Relaxed structures from a DFT study of the 1/2⟨110⟩ 60° dislocation in Au (Fm-3m)

They can include metastable forms and reference structures, such as a clean host or a free molecule. Learned potentials proposed many of the starting structures, and made any amorphous part.

A clean dipole's atoms and cell (Au210), relaxed in PBEsol:
210
Lattice="43.9403 0 -0.7218 1.2405 28.2963 0.7132 0 0 2.8871" pbc="T T T"
Au 30.863 0.966 -0.387
Au 35.999 0.949 -0.337
Au 25.717 1.113 -0.341
Au 20.547 1.309 -0.262
Au 32.56 3.267 -0.309
Au 27.449 3.366 -0.305
Au 29.186 5.647 -0.252
Au 44.134 12.867 -0.278
Au 37.673 3.267 -0.213
Au 22.289 3.552 -0.242
Au 17.083 3.69 -0.168
Au 34.253 5.587 -0.222
Au 24.077 5.794 -0.223
Au 18.857 5.953 -0.154
Au 35.934 7.934 -0.161
Au 30.944 7.965 -0.19
Au 40.91 7.995 -0.151
Au 25.985 8.092 -0.188
Au 42.5 10.421 -0.226
Au 39.247 12.749 -0.162
Au 40.894 15.187 -0.165
Au 42.513 17.617 -0.159
Au 41.174 1.005 -0.13
Au 42.807 3.359 -0.062
Au 39.319 5.61 -0.138
Au 32.668 10.316 -0.133
Au 37.593 10.324 -0.149
Au 27.761 10.427 -0.127
Au 22.9 10.633 -0.096
Au 34.358 12.693 -0.096
Au 29.464 12.772 -0.061
Au 36.023 15.099 -0.068
Au 24.593 12.97 -0.026
Au 19.726 13.172 0.019
Au 31.141 15.124 -0.003
Au 26.269 15.306 0.046
Au 37.656 17.537 -0.031
Au 39.251 20.008 0.022
Au 8.349 10.724 0.145
Au 21.403 15.517 0.085
Au 32.806 17.494 0.05
Au 27.958 17.644 0.113
Au 34.479 19.912 0.098
Au 37.408 22.356 0.107
Au 6.77 8.295 0.163
Au 23.105 17.859 0.154
Au 29.726 19.994 0.162
Au 24.891 20.196 0.212
Au 19.949 20.34 0.227
Au 32.112 22.353 0.163
Au 26.861 22.494 0.238
Au 33.868 24.628 0.185
Au 39.077 24.677 0.232
Au 3.457 10.605 0.327
Au 5.087 13.054 0.291
Au 42.658 22.441 0.315
Au 21.732 22.654 0.281
Au 28.657 24.734 0.25
Au 23.483 24.925 0.323
Au 18.365 25.047 0.349
Au 35.558 26.931 0.26
Au 30.393 26.985 0.274
Au 1.841 15.32 0.418
Au 40.75 26.983 0.424
Au 25.222 27.17 0.35
Au 20.07 27.339 0.412
Au 1.906 8.142 0.462
Au 44.317 24.751 0.601
Au 0.466 5.724 0.677
Au 2.406 1.174 0.763
Au 4.038 3.532 0.843
Au 7.601 1.321 1.006
Au 5.676 5.86 1.04
Au 33.428 0.943 1.065
Au 28.294 1.025 1.072
Au 23.133 1.215 1.143
Au 30.008 3.302 1.127
Au 38.583 0.969 1.196
Au 12.799 1.385 1.204
Au 17.964 1.373 1.211
Au 35.113 3.258 1.168
Au 24.877 3.454 1.165
Au 9.269 3.629 1.206
Au 19.689 3.638 1.242
Au 31.721 5.605 1.198
Au 26.641 5.712 1.2
Au 28.457 8.017 1.25
Au 41.689 12.799 1.231
Au 43.335 15.239 1.215
Au 40.239 3.297 1.31
Au 14.478 3.698 1.294
Au 36.786 5.588 1.26
Au 41.855 5.657 1.349
Au 21.484 5.882 1.252
Au 16.206 5.99 1.328
Au 33.438 7.938 1.266
Au 38.426 7.954 1.295
Au 43.386 8.056 1.262
Au 23.536 8.186 1.271
Au 18.729 8.376 1.326
Au 35.132 10.305 1.307
Au 30.21 10.357 1.312
Au 40.048 10.364 1.267
Au 25.326 10.522 1.328
Au 36.805 12.708 1.32
Au 38.459 15.14 1.331
Au 43.759 1.08 1.406
Au 10.93 5.95 1.364
Au 13.979 8.399 1.39
Au 20.478 10.739 1.374
Au 15.626 10.839 1.44
Au 31.91 12.714 1.367
Au 27.026 12.861 1.398
Au 22.162 13.08 1.439
Au 33.583 15.089 1.411
Au 40.08 17.583 1.358
Au 41.661 20.028 1.376
Au 2.014 27.106 1.422
Au 9.186 8.302 1.486
Au 10.776 10.762 1.527
Au 17.285 13.226 1.49
Au 28.702 15.201 1.467
Au 23.838 15.418 1.511
Au 18.961 15.589 1.544
Au 30.38 17.547 1.527
Au 35.232 17.494 1.456
Au 36.856 19.954 1.509
Au 3.971 22.565 1.513
Au 5.564 24.928 1.53
Au 12.403 13.207 1.561
Au 14.064 15.627 1.583
Au 25.535 17.756 1.581
Au 20.663 17.941 1.606
Au 10.825 17.98 1.638
Au 15.747 18.017 1.612
Au 32.107 19.926 1.574
Au 27.324 20.095 1.634
Au 7.497 20.301 1.644
Au 12.468 20.38 1.638
Au 34.767 22.333 1.57
Au 29.47 22.411 1.646
Au 40.031 22.398 1.585
Au 9.068 22.691 1.611
Au 36.472 24.64 1.627
Au 7.19 27.285 1.589
Au 5.907 10.685 1.672
Au 7.531 13.114 1.665
Au 9.177 15.551 1.658
Au 5.918 17.87 1.732
Au 22.429 20.279 1.667
Au 17.458 20.377 1.665
Au 24.285 22.581 1.709
Au 14.132 22.737 1.692
Au 19.194 22.705 1.728
Au 31.261 24.661 1.655
Au 26.063 24.83 1.734
Au 10.7 25.041 1.673
Au 32.976 26.937 1.698
Au 4.346 8.247 1.767
Au 2.64 12.961 1.812
Au 4.287 15.42 1.785
Au 2.571 20.139 1.791
Au 41.692 24.713 1.817
Au 20.919 25 1.787
Au 15.815 25.065 1.779
Au 38.147 26.954 1.752
Au 27.808 27.068 1.753
Au 22.642 27.266 1.831
Au 12.364 27.365 1.791
Au 1.01 10.501 1.865
Au 1.022 17.678 1.913
Au 17.505 27.377 1.863
Au 43.361 27.023 2.032
Au 1.445 3.443 2.177
Au 3.045 5.801 2.223
Au 4.999 1.264 2.307
Au 6.655 3.592 2.476
Au 10.206 1.355 2.581
Au 15.382 1.398 2.666
Au 11.876 3.669 2.725
Au 8.313 5.91 2.733
Au 21.119 8.29 2.74
Au 44.079 20.043 2.667
Au 13.558 5.987 2.803
Au 16.353 8.416 2.801
Au 18.053 10.814 2.848
Au 1.379 22.491 2.823
Au 11.592 8.344 2.869
Au 13.2 10.813 2.924
Au 2.98 24.841 2.896
Au 4.604 27.202 2.947
Au 14.842 13.236 2.965
Au 16.513 15.626 3.004
Au 6.528 22.637 3.013
Au 8.135 24.999 3.042
Au 9.969 13.16 3.052
Au 11.619 15.596 3.058
Au 8.37 17.933 3.117
Au 13.284 18.011 3.063
Au 18.209 17.994 3.053
Au 5.026 20.233 3.134
Au 9.979 20.349 3.075
Au 14.963 20.39 3.096
Au 11.601 22.724 3.097
Au 9.778 27.337 3.138
Au 6.733 15.497 3.158
Au 16.663 22.732 3.161
Au 13.261 25.061 3.182
Au 3.469 17.781 3.259
Au 14.939 27.382 3.289

A clean dipole's atoms and cell (Au210), relaxed in PBEsol:
210
Lattice="43.9365 0 -0.7218 1.3003 28.2982 0.7476 0 0 2.8871" pbc="T T T"
Au 31.196 0.976 -0.387
Au 36.33 0.944 -0.348
Au 26.047 1.138 -0.339
Au 20.876 1.335 -0.266
Au 32.899 3.272 -0.31
Au 27.785 3.386 -0.302
Au 44.52 12.845 -0.251
Au 41.5 0.986 -0.152
Au 38.009 3.26 -0.224
Au 22.617 3.58 -0.238
Au 17.407 3.708 -0.172
Au 34.601 5.588 -0.224
Au 29.532 5.66 -0.249
Au 24.412 5.819 -0.219
Au 19.174 5.975 -0.15
Au 36.297 7.932 -0.159
Au 31.309 7.975 -0.187
Au 26.361 8.115 -0.185
Au 42.88 10.405 -0.2
Au 43.133 3.34 -0.086
Au 39.663 5.601 -0.146
Au 41.274 7.984 -0.144
Au 33.047 10.324 -0.126
Au 37.97 10.318 -0.136
Au 28.146 10.45 -0.121
Au 23.291 10.667 -0.089
Au 34.744 12.696 -0.081
Au 39.633 12.738 -0.14
Au 29.851 12.792 -0.05
Au 41.285 15.174 -0.141
Au 42.907 17.603 -0.134
Au 24.983 13.002 -0.017
Au 31.531 15.139 0.014
Au 36.414 15.095 -0.047
Au 38.051 17.527 -0.008
Au 39.65 19.996 0.046
Au 26.661 15.335 0.059
Au 21.793 15.547 0.093
Au 33.2 17.502 0.072
Au 28.353 17.67 0.131
Au 34.881 19.913 0.124
Au 37.784 22.348 0.13
Au 7.169 8.315 0.224
Au 8.738 10.737 0.17
Au 23.499 17.889 0.164
Au 30.127 20.015 0.185
Au 25.286 20.223 0.227
Au 20.34 20.365 0.231
Au 32.485 22.365 0.191
Au 34.25 24.633 0.214
Au 39.458 24.666 0.245
Au 5.473 13.045 0.316
Au 43.034 22.424 0.3
Au 27.243 22.52 0.26
Au 22.121 22.68 0.292
Au 29.04 24.758 0.279
Au 23.871 24.953 0.344
Au 35.945 26.931 0.287
Au 30.781 27.003 0.307
Au 3.843 10.577 0.365
Au 2.236 15.297 0.442
Au 41.133 26.971 0.432
Au 25.609 27.199 0.38
Au 20.46 27.364 0.43
Au 2.288 8.118 0.499
Au 0.798 5.708 0.645
Au 44.698 24.73 0.606
Au 2.73 1.154 0.719
Au 4.353 3.517 0.761
Au 5.956 5.867 0.844
Au 7.915 1.337 0.9
Au 33.761 0.945 1.06
Au 28.626 1.043 1.073
Au 23.462 1.243 1.142
Au 30.346 3.314 1.129
Au 9.586 3.642 1.123
Au 38.911 0.957 1.177
Au 13.125 1.396 1.163
Au 18.293 1.394 1.2
Au 35.451 3.257 1.162
Au 25.208 3.48 1.169
Au 20.014 3.663 1.242
Au 32.069 5.612 1.199
Au 26.984 5.731 1.204
Au 43.726 15.221 1.239
Au 40.571 3.283 1.294
Au 14.803 3.707 1.279
Au 37.132 5.584 1.255
Au 42.194 5.644 1.334
Au 21.81 5.908 1.256
Au 11.248 5.956 1.336
Au 16.518 6.006 1.33
Au 33.801 7.942 1.268
Au 38.789 7.947 1.299
Au 28.827 8.033 1.253
Au 43.754 8.04 1.279
Au 23.923 8.216 1.275
Au 19.134 8.402 1.329
Au 35.508 10.306 1.317
Au 30.591 10.372 1.318
Au 40.426 10.353 1.285
Au 25.714 10.552 1.335
Au 37.19 12.703 1.338
Au 42.075 12.785 1.256
Au 14.386 8.398 1.393
Au 20.869 10.772 1.381
Au 16.017 10.85 1.448
Au 32.296 12.726 1.38
Au 27.414 12.888 1.408
Au 22.551 13.114 1.448
Au 33.973 15.094 1.43
Au 38.85 15.13 1.354
Au 40.475 17.572 1.382
Au 42.059 20.019 1.404
Au 2.399 27.086 1.427
Au 9.586 8.32 1.518
Au 11.17 10.769 1.542
Au 17.672 13.246 1.497
Au 29.093 15.224 1.482
Au 24.23 15.449 1.521
Au 19.349 15.614 1.55
Au 35.627 17.492 1.479
Au 30.775 17.566 1.548
Au 37.257 19.945 1.534
Au 4.361 22.552 1.517
Au 5.953 24.919 1.524
Au 12.794 13.212 1.571
Au 14.455 15.638 1.589
Au 25.93 17.785 1.595
Au 11.22 17.988 1.642
Au 16.138 18.035 1.613
Au 21.055 17.967 1.612
Au 32.509 19.938 1.599
Au 7.895 20.301 1.648
Au 12.861 20.394 1.632
Au 35.14 22.335 1.598
Au 40.409 22.385 1.595
Au 9.46 22.696 1.599
Au 11.084 25.058 1.641
Au 7.575 27.283 1.558
Au 6.29 10.684 1.708
Au 7.919 13.12 1.684
Au 9.569 15.556 1.669
Au 6.314 17.866 1.746
Au 27.722 20.121 1.654
Au 22.822 20.306 1.678
Au 17.848 20.399 1.663
Au 29.847 22.431 1.672
Au 24.671 22.608 1.726
Au 19.584 22.728 1.732
Au 14.521 22.757 1.677
Au 36.854 24.635 1.651
Au 31.643 24.676 1.686
Au 33.364 26.946 1.729
Au 4.739 8.222 1.83
Au 3.029 12.936 1.839
Au 4.679 15.407 1.805
Au 2.971 20.121 1.812
Au 42.071 24.699 1.815
Au 26.448 24.858 1.76
Au 21.309 25.025 1.801
Au 16.204 25.084 1.77
Au 38.532 26.946 1.77
Au 28.195 27.094 1.786
Au 12.746 27.383 1.758
Au 1.395 10.476 1.899
Au 1.42 17.657 1.936
Au 23.03 27.295 1.856
Au 17.895 27.396 1.871
Au 43.743 27.003 2.04
Au 0.145 1.058 2.1
Au 1.767 3.422 2.133
Au 3.359 5.789 2.142
Au 5.321 1.255 2.232
Au 6.96 3.609 2.337
Au 10.525 1.37 2.505
Au 15.711 1.411 2.644
Au 8.623 5.917 2.641
Au 12.198 3.675 2.687
Au 21.516 8.322 2.743
Au 44.476 20.025 2.695
Au 13.873 5.994 2.798
Au 16.761 8.429 2.804
Au 1.767 22.473 2.826
Au 11.994 8.345 2.879
Au 13.593 10.815 2.933
Au 18.444 10.838 2.855
Au 20.114 13.2 2.914
Au 3.368 24.825 2.899
Au 4.99 27.188 2.938
Au 15.231 13.247 2.974
Au 16.901 15.645 3.009
Au 6.921 22.632 3.01
Au 8.523 25.001 3.021
Au 10.359 13.167 3.066
Au 12.011 15.603 3.066
Au 8.766 17.936 3.125
Au 13.677 18.024 3.064
Au 18.6 18.017 3.056
Au 5.424 20.224 3.146
Au 10.375 20.357 3.073
Au 15.353 20.409 3.09
Au 11.99 22.74 3.079
Au 10.157 27.354 3.089
Au 7.125 15.496 3.174
Au 17.052 22.753 3.156
Au 13.646 25.08 3.158
Au 18.755 25.068 3.241
Au 3.866 17.766 3.278
Au 15.326 27.398 3.28
